Relaxed structures: P-3m1 TiS2(0001) on F-43m SiC(110)

5 cells of TiS2(0001) on 4 of SiC(110), with [1-100] along [1-10]; the film is strained by +4.1% and +2.0% in the plane and −2.0% along its normal. The learned potential PET-MAD placed the film on the substrate, for up to three pairs of terminations. DFT then relaxed up to 6 Å on each side of the interface, with the rest of the substrate held and the rest of the film rigid, and the same atoms of each slab alone.

The interface (48 C, 40 S, 48 Si and 20 Ti atoms), relaxed in r2SCAN+rVV10:
156
Lattice="-6.1523 0 0 -3.0762 -8.7007 0 0 0 51.2" pbc="T T F"
C -6.155 -7.572 6.508
C -3.079 -7.572 6.508
C -6.155 -3.221 6.508
C -3.079 -3.221 6.508
Si -7.694 -6.748 6.745
Si -4.618 -6.748 6.745
Si -4.618 -2.398 6.745
Si -1.542 -2.398 6.745
Si -6.154 -8.698 7.976
Si -3.077 -8.698 7.976
C -7.692 -5.41 8.014
C -4.616 -5.41 8.014
Si -6.153 -4.348 7.976
Si -3.077 -4.348 7.976
C -4.616 -1.059 8.014
C -1.54 -1.059 8.014
C -6.154 -7.616 9.559
C -3.078 -7.616 9.559
Si -7.692 -6.528 9.585
Si -4.616 -6.528 9.585
C -6.154 -3.266 9.559
C -3.078 -3.266 9.559
Si -4.616 -2.178 9.585
Si -1.539 -2.178 9.585
Si -6.153 -8.698 11.099
Si -3.077 -8.698 11.099
C -7.692 -5.434 11.103
C -4.616 -5.434 11.103
Si -6.153 -4.348 11.099
Si -3.077 -4.348 11.099
C -4.616 -1.084 11.103
C -1.54 -1.084 11.103
C -6.152 -7.613 12.638
C -3.076 -7.613 12.638
Si -7.69 -6.526 12.638
Si -4.614 -6.526 12.638
C -6.152 -3.263 12.638
C -3.076 -3.263 12.638
Si -4.614 -2.175 12.638
Si -1.538 -2.175 12.638
C -7.69 -5.438 14.176
C -4.614 -5.438 14.176
Si -6.152 -4.35 14.176
Si -3.076 -4.35 14.176
C -4.614 -1.088 14.176
C -1.538 -1.088 14.176
Si -3.076 0 14.176
Si 0 0 14.176
C -6.152 -7.613 15.714
C -3.076 -7.613 15.714
Si -7.69 -6.526 15.714
Si -4.614 -6.526 15.714
C -6.152 -3.263 15.714
C -3.076 -3.263 15.714
Si -4.614 -2.175 15.714
Si -1.538 -2.175 15.714
C -7.69 -5.438 17.252
C -4.614 -5.438 17.252
Si -6.152 -4.35 17.252
Si -3.076 -4.35 17.252
C -4.614 -1.088 17.252
C -1.538 -1.088 17.252
Si -3.076 0 17.252
Si 0 0 17.252
C -6.151 -7.616 18.792
C -3.078 -7.613 18.787
Si -7.69 -6.525 18.785
Si -4.614 -6.523 18.789
C -6.152 -3.259 18.803
C -3.077 -3.258 18.788
Si -4.615 -2.173 18.789
Si -1.539 -2.174 18.796
C -7.688 -5.428 20.311
C -4.612 -5.42 20.332
Si -6.155 -4.349 20.338
Si -3.068 -4.34 20.319
C -4.621 -1.102 20.33
Si -6.15 -0.012 20.315
Si -3.085 -0.009 20.323
C -1.536 -1.096 20.357
C -6.157 -7.582 21.841
C -3.077 -7.585 21.804
Si -7.724 -6.509 21.85
Si -4.606 -6.544 21.835
C -6.148 -3.291 21.939
C -3.074 -3.237 21.859
Si -4.625 -2.175 21.904
Si -1.517 -2.187 21.91
Si -9.115 -8.644 23.325
Si -3.089 -4.352 23.328
C -4.615 -1.054 23.331
Si -3.114 -0.049 23.282
C -7.798 -5.477 23.372
C -4.604 -5.449 23.375
Si -6.235 -4.53 23.37
C -1.494 -0.965 23.382
S -4.147 -6.205 25.011
S -1.032 -1.246 25.14
S -6.428 -7.92 25.236
S -3.418 -3.124 25.179
S -6.469 -4.37 25.502
Ti -8.072 -6.237 25.586
Ti -4.932 -1.039 25.636
Ti -4.591 -8.128 26.813
Ti -4.492 -4.606 26.907
Ti -1.473 -2.807 26.923
S -8.459 -7.996 27.246
S -5.404 -2.548 27.741
S -2.326 -4.826 27.799
S -5.371 -6.341 28.07
S -2.453 -1.094 28.074
S -6.508 -8.046 30.889
S -3.432 -6.306 30.889
S -6.508 -4.566 30.889
S -3.432 -2.825 30.889
S -6.509 -1.085 30.889
Ti -4.463 -8.046 32.252
Ti -7.54 -6.306 32.252
Ti -4.463 -4.566 32.252
Ti -1.387 -2.826 32.252
Ti -4.463 -1.085 32.252
S -8.572 -8.046 33.614
S -5.496 -6.306 33.614
S -2.42 -4.566 33.614
S -5.496 -2.825 33.614
S -2.42 -1.085 33.614
S -6.508 -8.046 36.498
S -3.432 -6.306 36.498
S -6.508 -4.566 36.498
S -3.432 -2.825 36.498
S -6.509 -1.085 36.498
Ti -4.463 -8.046 37.862
Ti -7.54 -6.306 37.862
Ti -4.463 -4.566 37.862
Ti -1.387 -2.826 37.862
Ti -4.463 -1.085 37.862
S -8.572 -8.046 39.223
S -5.496 -6.306 39.223
S -2.42 -4.566 39.223
S -5.496 -2.825 39.223
S -2.42 -1.085 39.223
S -6.529 -8.036 42.103
S -3.453 -6.296 42.103
S -6.529 -4.556 42.103
S -3.453 -2.815 42.103
S -6.529 -1.075 42.103
Ti -4.487 -8.046 43.461
Ti -7.564 -6.306 43.461
Ti -4.487 -4.566 43.461
Ti -1.411 -2.825 43.461
Ti -4.487 -1.085 43.461
S -8.594 -8.037 44.821
S -5.518 -6.296 44.821
S -2.442 -4.556 44.821
S -5.518 -2.816 44.821
S -2.442 -1.076 44.821

The strained slab of P-3m1 TiS2(0001) alone (40 S and 20 Ti atoms), relaxed in r2SCAN+rVV10:
60
Lattice="-6.1523 0 0 -3.0762 -8.7007 0 0 0 33.6" pbc="T T F"
S -6.524 -8.021 7.032
S -3.446 -6.282 7.033
S -6.523 -4.541 7.031
S -3.446 -2.799 7.032
S -6.522 -1.058 7.032
Ti -4.472 -8.035 8.398
Ti -7.544 -6.296 8.398
Ti -4.461 -4.551 8.39
Ti -1.385 -2.817 8.391
Ti -4.468 -1.071 8.397
S -8.585 -8.02 9.756
S -5.51 -6.279 9.755
S -2.432 -4.538 9.755
S -5.509 -2.8 9.756
S -2.434 -1.06 9.755
S -6.536 -8.023 12.637
S -3.459 -6.283 12.637
S -6.536 -4.542 12.637
S -3.459 -2.802 12.637
S -0.383 -1.062 12.637
Ti -4.491 -8.023 14.001
Ti -7.567 -6.283 14.001
Ti -4.491 -4.543 14.001
Ti -1.414 -2.802 14.001
Ti -4.491 -1.062 14.001
S -8.6 -8.023 15.362
S -5.524 -6.283 15.362
S -2.447 -4.542 15.362
S -5.524 -2.802 15.362
S -2.447 -1.062 15.362
S -6.536 -8.023 18.247
S -3.459 -6.283 18.247
S -6.536 -4.542 18.247
S -3.459 -2.802 18.247
S -0.383 -1.062 18.247
Ti -4.491 -8.023 19.61
Ti -7.567 -6.283 19.61
Ti -4.491 -4.543 19.61
Ti -1.414 -2.802 19.61
Ti -4.491 -1.062 19.61
S -8.6 -8.023 20.972
S -5.524 -6.283 20.972
S -2.447 -4.542 20.972
S -5.524 -2.802 20.972
S -2.447 -1.062 20.972
S -6.556 -8.013 23.851
S -3.48 -6.272 23.851
S -6.556 -4.532 23.851
S -3.48 -2.792 23.851
S -0.404 -1.052 23.851
Ti -4.515 -8.023 25.21
Ti -7.591 -6.282 25.21
Ti -4.515 -4.542 25.21
Ti -1.438 -2.802 25.21
Ti -4.515 -1.062 25.21
S -8.621 -8.013 26.569
S -5.545 -6.273 26.569
S -2.469 -4.533 26.569
S -5.545 -2.793 26.569
S -2.469 -1.053 26.569
